Relaxed structures: amorphous Si10Ga7Se83

A learned potential made each cell by melting and quenching, and set its density. DFT then relaxed only the atoms.

A cell of the glass (Ga6Se67Si8), relaxed in r2SCAN-D3:
81
Lattice="13.6097 0 0 0 13.6097 0 0 0 13.6097" pbc="T T T"
Se 0.518 10.17 0.006
Se 13.187 6.363 0.101
Se 3.279 6.715 0.215
Se 2.47 0.075 0.524
Se 10.01 10.024 0.801
Se 7.566 0.015 1.174
Ga 12.521 4.214 1.241
Se 5.955 4.364 1.169
Se 12.933 11.775 1.254
Si 1.189 1.805 1.373
Se 1.437 7.268 1.444
Se 10.119 4.477 1.485
Se 2.358 3.66 1.868
Si 1.254 12.689 2.157
Se 5.729 12.627 2.276
Se 7.212 5.84 2.497
Se 9.443 8.557 2.576
Se 8.265 1.569 2.788
Se 10.589 1.144 3.029
Se 11.443 7.579 3.225
Se 6.359 10.508 3.158
Se 0.474 0.826 3.361
Si 10.814 3.45 3.411
Se 2.396 11.128 3.397
Se 12.96 4.101 3.603
Se 5.575 7.139 3.588
Se 12.341 9.471 4.433
Se 8.025 10.907 4.752
Se 5.998 0.204 4.934
Se 9.492 3.99 5.189
Se 3.817 0.862 5.271
Se 1.396 7.891 5.274
Se 1.276 11.639 5.429
Si 6.225 6.558 5.732
Se 2.188 4 6.01
Se 5.917 4.314 6.098
Se 8.371 7.154 6.178
Se 9.345 0.644 6.475
Se 10.338 12.193 6.498
Si 2.95 12.732 6.53
Se 11.733 9.241 6.575
Ga 6.857 11.588 6.707
Se 12.381 2.017 6.824
Si 10.942 3.765 7.004
Se 4.947 7.844 7.054
Se 4.462 11.074 7.057
Se 7.097 0.382 7.292
Se 0.513 7.983 7.269
Si 4.008 4.166 7.35
Se 12.312 5.493 7.469
Ga 0.381 3.736 7.577
Ga 7.168 8.044 8.046
Se 1.713 13.589 8.241
Se 4.49 2.284 8.582
Se 9.394 3.576 8.736
Se 1.522 9.774 8.681
Se 7.619 10.405 8.714
Se 11.574 12.121 8.684
Se 3.584 5.574 9.128
Ga 5.335 10.827 9.502
Se 11.162 0.518 9.637
Se 9.632 5.739 9.704
Se 0.923 3.06 9.869
Si 3.165 3.487 9.978
Se 7.523 6.674 10.026
Se 2.501 12.54 10.232
Se 0.843 8.564 10.56
Se 4.662 8.774 10.555
Se 4.785 12.889 10.565
Se 9.643 13.523 11.478
Se 12.791 9.803 11.67
Se 0.542 5.209 11.831
Se 7.507 2.727 11.853
Se 3.846 2.981 12.068
Se 8.895 9.331 12.499
Se 7.024 10.795 12.522
Se 9.649 1.846 12.709
Se 7.208 4.781 12.776
Se 5.092 9.517 12.753
Ga 2.408 4.449 13.215
Se 13.099 2.261 13.579

A cell of the glass (Ga6Se67Si8), relaxed in r2SCAN-D3:
81
Lattice="13.6097 0 0 0 13.6097 0 0 0 13.6097" pbc="T T T"
Se 13.513 0.979 0.225
Se 8.01 5.347 0.607
Se 4.211 5.518 0.944
Se 11.925 7.852 1.017
Se 4.704 1.046 1.294
Se 0.976 12.836 1.346
Se 13.101 4.178 1.913
Se 6.161 6.217 1.978
Se 12.379 1.983 2.073
Se 5.136 12.647 2.307
Se 9.337 5.924 2.433
Se 6.049 2.488 2.621
Se 1.598 4.357 2.996
Se 1.86 0.442 3.24
Se 4.213 8.563 3.654
Se 8.619 4.193 3.934
Se 3.377 12.559 4
Se 0.77 10.064 4.074
Se 5.792 10.118 4.414
Se 8.961 12.715 4.353
Se 4.3 5.173 4.613
Se 5.118 2.884 4.712
Se 10.631 3.199 4.7
Se 2.254 8.514 4.976
Si 0.842 4.599 5.142
Se 12.762 6.188 5.085
Se 12.439 12.853 5.057
Se 10.886 9.526 5.193
Se 8.379 0.917 5.736
Si 10.539 11.723 5.718
Se 13.591 2.58 5.825
Se 0.543 11.55 5.937
Si 11.048 4.978 6.094
Se 9.141 6.239 6.061
Se 7.136 9.213 6.12
Se 2.718 5.108 6.377
Se 6.35 0.239 6.735
Si 11.281 8.894 7.362
Se 2.53 0.669 7.623
Se 13.275 7.742 7.689
Se 9.765 11.973 7.82
Se 9.523 7.598 8.016
Se 6.396 10.357 8.02
Si 13.103 3.021 8.05
Se 11.372 4.499 8.275
Se 12.496 0.933 8.711
Se 5.012 3.231 8.723
Ga 6.554 1.272 8.914
Se 11.479 10.624 8.853
Se 3.45 12.525 8.866
Se 1.128 4.127 9.119
Se 4.969 8.833 9.122
Ga 2.765 2.352 9.349
Se 8.616 2.531 9.456
Se 1.895 9.405 9.925
Se 13.313 8.522 9.955
Se 7.345 6.037 10.109
Ga 10.717 1.405 10.244
Se 8.308 9.545 10.516
Se 6.15 13.144 10.53
Si 6.52 8.068 10.647
Ga 5.457 4.649 10.671
Se 3.474 5.996 10.896
Ga 2.446 12.974 11.048
Se 13.59 12.56 11.213
Se 10.057 13.023 11.443
Se 2.623 1.642 11.604
Se 10.321 6.721 11.555
Ga 7.983 2.512 11.793
Se 11.645 3.044 11.78
Se 7.87 0.004 12.145
Si 1.915 9.894 12.171
Se 9.436 8.722 12.427
Se 3.512 11.41 12.521
Se 5.932 3.307 12.565
Se 13.391 10.694 12.628
Se 12.341 6.672 12.79
Si 3.976 7.039 12.824
Se 5.787 8.401 12.792
Se 9.778 3.204 13.222
Se 2.078 8.11 13.58

A cell of the glass (Ga6Se68Si8), relaxed in r2SCAN-D3:
82
Lattice="13.6678 0 0 0 13.6678 0 0 0 13.6678" pbc="T T T"
Se 6.566 8.25 0.311
Se 11.178 11.233 0.548
Se 12.716 12.964 0.476
Se 12.36 9.197 0.807
Se 3.148 2.611 1.095
Se 8.658 8.881 1.114
Se 1.759 0.687 1.333
Se 1.642 4.345 1.34
Se 9.716 6.782 1.34
Se 7.77 1.068 1.724
Se 11.009 2.363 2.127
Se 0.104 9.356 2.648
Se 4.567 10.551 2.825
Se 5.77 0.749 2.925
Si 9.014 2.213 3.279
Se 2.176 13.213 3.33
Se 8.307 4.422 3.479
Se 12.869 5.472 3.475
Se 8.268 11.213 3.731
Se 12.38 3.224 3.845
Ga 6.127 12.196 3.764
Se 6.611 7.723 4.11
Se 10.312 8.265 4.199
Si 4.767 9.03 4.431
Ga 12.154 9.834 4.393
Se 11.876 12.209 4.497
Se 4.418 4.653 4.712
Se 2.758 8.022 4.734
Ga 9.612 12.721 4.937
Se 0.735 0.43 4.96
Se 11.664 6.614 5.187
Se 9.098 1.363 5.343
Si 6.143 5.944 5.484
Se 2.16 2.244 5.687
Se 8.038 4.753 5.823
Si 3.411 6.226 6.036
Se 5.341 12.473 6.07
Se 13.243 8.959 6.441
Se 5.364 10.167 6.594
Se 2.211 11.851 6.622
Se 1.507 5.71 7.145
Se 0.039 11.099 7.292
Se 8.686 12.09 7.321
Se 5.18 6.732 7.416
Se 9.264 8.548 7.641
Se 12.902 2.026 7.739
Si 1.514 2.142 7.862
Se 3.358 10.126 7.887
Se 6.094 2.421 8.214
Se 10.451 5.097 8.17
Se 10.249 10.53 8.284
Se 9.121 0.32 8.667
Se 2.22 4.136 8.879
Se 2.488 0.465 9.073
Se 8.513 5.415 9.403
Si 7 0.796 9.496
Se 12.31 5.239 9.598
Se 5.741 12.594 9.708
Se 0.493 10.399 9.796
Ga 4.58 3.204 9.868
Ga 8.786 7.792 9.904
Se 12.261 1.918 10.018
Se 0.833 8.208 10.186
Se 6.524 8.646 10.189
Se 3.29 8.035 10.464
Se 12.075 13.297 10.544
Se 2.921 1.895 10.947
Se 5.447 5.054 11.087
Se 10.491 8.39 11.432
Ga 11.483 6.267 11.624
Se 7.355 1.343 11.708
Se 3.599 6.192 11.939
Si 6.46 12.906 11.854
Se 0.151 12.852 12.059
Si 6.453 9.695 12.165
Se 4.296 10.575 12.244
Se 8.044 11.317 12.394
Se 10.219 4.374 12.501
Se 13.595 6.467 12.832
Se 0.353 4.165 13.008
Se 4.782 12.637 13.359
Se 8.456 5.507 13.48

A cell of the glass (Ga6Se68Si8), relaxed in r2SCAN-D3:
82
Lattice="13.6678 0 0 0 13.6678 0 0 0 13.6678" pbc="T T T"
Se 11.017 1.199 0.056
Se 5.787 5.483 0.42
Ga 13.285 1.014 0.603
Se 1.986 11.478 0.851
Ga 6.366 0.851 1.128
Se 11.374 4.618 1.168
Se 1.709 6.79 1.298
Se 4.259 3.909 1.371
Se 13.361 7.99 1.477
Se 0.799 2.664 1.829
Se 13.536 12.348 1.785
Se 8.056 2.488 1.882
Se 5.813 8.896 2.039
Ga 10.076 1.107 2.208
Se 6.538 6.718 2.268
Si 12.086 6.357 2.437
Se 10.054 7.388 2.694
Si 12.586 3.492 2.787
Se 9.556 12.482 2.766
Se 4.998 0.245 3.075
Se 2.798 7.09 3.359
Se 3.795 9.163 3.38
Se 11.416 1.996 4.003
Se 10.604 9.276 3.969
Se 5.979 12.09 4.114
Ga 7.622 2.732 4.224
Se 13.109 5.284 4.162
Si 8.184 12.729 4.508
Se 1.657 13.313 4.464
Se 5.366 3.419 4.73
Se 1.957 1.846 5.149
Se 8.711 4.66 5.183
Se 13.202 12.582 5.316
Se 8.687 9.112 5.377
Se 0.207 10.367 5.392
Se 8.296 0.948 5.705
Se 5.635 6.976 5.703
Si 6.594 4.918 5.917
Se 8.565 11.25 6.278
Se 12.034 7.612 7.09
Si 2.777 1.549 7.295
Se 4.951 0.919 7.377
Se 1.146 10.003 7.508
Se 2.445 3.749 7.89
Si 5.798 6.89 7.998
Se 4.165 11.108 8
Se 6.463 4.703 8.208
Se 1.418 0.158 8.476
Se 10.504 6.554 8.519
Se 11.107 10.78 8.518
Se 10.054 1.266 8.736
Se 7.277 8.479 8.68
Se 12.871 9.137 8.71
Se 13.605 1.981 8.975
Si 5.035 12.958 9.018
Se 3.894 7.384 9.098
Se 11.691 4.65 9.181
Ga 5.13 9.41 9.366
Se 7.204 12.492 9.543
Se 3.593 3.887 9.961
Se 11.935 0.882 10.17
Se 8.46 1.749 10.428
Se 1.358 11.081 10.728
Se 10.852 11.475 10.746
Se 8.232 5.623 10.83
Se 4.126 13.554 11.024
Se 12.269 4.861 11.447
Se 0.763 5.757 11.621
Se 1.947 8.981 11.611
Se 9.142 3.55 11.717
Se 2.047 3.763 11.672
Se 5.66 9.869 11.738
Se 9.291 10.051 11.676
Ga 6.079 12.404 11.721
Se 0.805 0.555 12.243
Se 10.652 8.18 12.329
Si 0.71 12.029 12.677
Se 8.869 6.783 12.79
Se 3.701 9.433 13.07
Se 4.609 2.107 13.632
Se 12.384 11.329 13.584
Se 7.348 12.708 13.659

A cell of the glass (Ga6Se68Si8), relaxed in r2SCAN-D3:
82
Lattice="13.6678 0 0 0 13.6678 0 0 0 13.6678" pbc="T T T"
Ga 5.062 5.384 0.613
Se 5.486 9.018 0.828
Ga 1.855 7.888 0.998
Si 11.945 11.187 1.07
Se 7.258 1.592 1.354
Se 10.38 4.118 1.455
Se 13.374 6.712 1.54
Si 5.049 2.043 1.679
Se 0.999 2.9 1.7
Se 3.819 0.103 1.784
Se 6.973 5.801 1.952
Se 11.147 1.984 2.057
Ga 8.107 3.768 2.074
Se 3.35 6.344 2.133
Se 12.965 12.799 2.257
Se 1.646 9.802 2.421
Ga 1.285 5.128 2.532
Se 11.203 9.695 2.695
Ga 13.412 8.583 3.148
Se 5.388 9.499 3.122
Se 9.243 12.84 3.499
Se 4.591 2.952 3.746
Se 7.68 9.369 3.678
Si 3.588 0.911 3.905
Si 0.488 2.67 3.875
Ga 11.419 11.908 3.903
Se 11.893 2.219 4.266
Se 8.201 2.81 4.389
Se 1.548 0.895 4.892
Se 0.946 4.635 4.863
Se 8.204 11.27 4.915
Se 9.808 6.009 5.048
Se 4.749 13.035 5.097
Se 13.091 7.804 5.393
Se 3.137 8.725 5.668
Se 8.203 4.455 5.97
Se 0.689 11.333 5.959
Se 9.461 7.945 6.209
Se 12.024 11.602 6.192
Si 0.97 9.101 6.344
Se 9.833 0.648 6.506
Se 4.554 0.598 7.117
Se 6.132 6.959 7.064
Se 5.057 4.818 7.165
Si 3.148 7.798 7.733
Se 8.102 1.594 7.795
Se 2.885 5.508 7.761
Se 11.592 0.953 8.071
Se 13.184 4.362 8.323
Se 10.608 7.338 8.272
Se 6.447 13.599 8.27
Se 11.132 3.241 8.492
Se 8.47 10.37 8.49
Se 1.173 8.512 8.585
Se 5.137 8.129 8.833
Si 10.149 9.187 9.527
Se 6.409 3.375 9.75
Se 8.254 5.563 9.815
Se 11.88 10.649 9.816
Se 4.068 3.006 10.029
Se 3.071 13.018 10.015
Se 8.584 12.055 10.111
Se 13.447 5.008 10.562
Se 13.155 0.031 10.863
Se 6.461 11.327 10.933
Se 4.06 1.016 11.353
Se 1.334 12.343 11.425
Se 9.368 2.599 11.493
Se 3.128 6.32 11.576
Se 1.005 3.348 11.659
Se 9.29 4.975 11.732
Se 9.786 8.581 11.682
Se 7.096 2.462 11.916
Si 11.253 10.33 12
Se 5.373 6.546 12.192
Se 2.084 8.277 12.312
Se 13.143 1.74 12.447
Se 6.044 12.404 12.99
Se 13.15 10.006 13.211
Se 10.24 11.876 13.346
Se 4.417 10.762 13.366
Se 4.206 3.246 13.651

A cell of the glass (Ga4Se66Si9), relaxed in r2SCAN-D3:
79
Lattice="13.5087 0 0 0 13.5087 0 0 0 13.5087" pbc="T T T"
Se 7.655 9.373 0.336
Se 0.439 11.098 0.41
Se 4.036 10.708 0.527
Se 9.271 11.053 0.601
Se 3.131 6.666 0.712
Se 6.233 4.036 0.757
Se 7.098 6.268 0.822
Se 11.228 4.964 0.888
Si 7.892 12.698 1.429
Se 9.12 1.089 1.829
Ga 5.937 10.081 1.944
Se 2.678 4.674 2.044
Se 2.943 12.938 2.105
Se 10.583 6.657 2.343
Se 12.068 3.247 2.353
Si 8.353 6.28 2.748
Si 5.942 3.878 3.001
Se 2.663 9.293 3.03
Se 6.818 11.897 3.208
Se 12.373 12.393 3.155
Se 1.984 1.355 3.355
Se 5.655 1.627 3.381
Se 4.898 8.715 3.589
Se 4.14 5.063 3.814
Se 2.362 11.41 3.905
Se 13.229 4.345 4.003
Se 7.949 4.408 3.972
Se 7.796 8.063 4.096
Se 9.306 0.815 4.164
Se 9.972 9.169 4.359
Se 11.639 0.63 4.459
Se 12.665 10.461 4.613
Se 2.591 1.091 5.523
Se 9.272 11.016 5.546
Se 5.014 1.534 5.612
Se 11.594 4.318 5.782
Se 12.976 11.523 6.683
Se 1.949 4.685 6.776
Se 12.92 7.86 6.811
Se 1.753 11.245 7.114
Ga 13.202 5.398 7.173
Se 5.51 10.941 7.215
Se 8.023 0.147 7.3
Se 6.254 3.985 7.265
Se 4.759 7.335 7.601
Se 9.174 10.114 7.739
Se 0.028 1.807 7.988
Se 7.905 5.534 8.07
Si 7.476 11.587 8.13
Se 1.753 9.272 8.507
Se 3.869 0.401 8.665
Se 10.194 2.955 8.747
Si 5.14 9.247 8.733
Se 11.773 7.732 8.836
Se 2.496 4.741 9.052
Ga 4.777 3.997 9.161
Si 6.299 6.692 9.183
Si 8.871 0.189 9.439
Ga 1.59 0.735 9.434
Si 11.864 1.55 9.47
Se 12.595 5.633 9.514
Se 11.026 12.959 9.62
Se 6.913 8.701 10.089
Se 3.393 9.81 10.104
Se 4.557 1.847 10.416
Se 8.669 2.222 10.429
Se 7.621 12.028 10.368
Se 0.795 12.271 10.49
Se 5.502 5.455 10.895
Se 2.207 2.358 11.261
Se 12.565 2.378 11.589
Se 13.038 9.634 12.203
Se 5.262 11.868 12.42
Se 1.564 6.459 12.548
Si 0.579 12.967 12.606
Se 12.124 0.574 13.033
Se 13.057 7.572 13.225
Se 2.275 0.863 13.272
Se 6.447 0.163 13.413
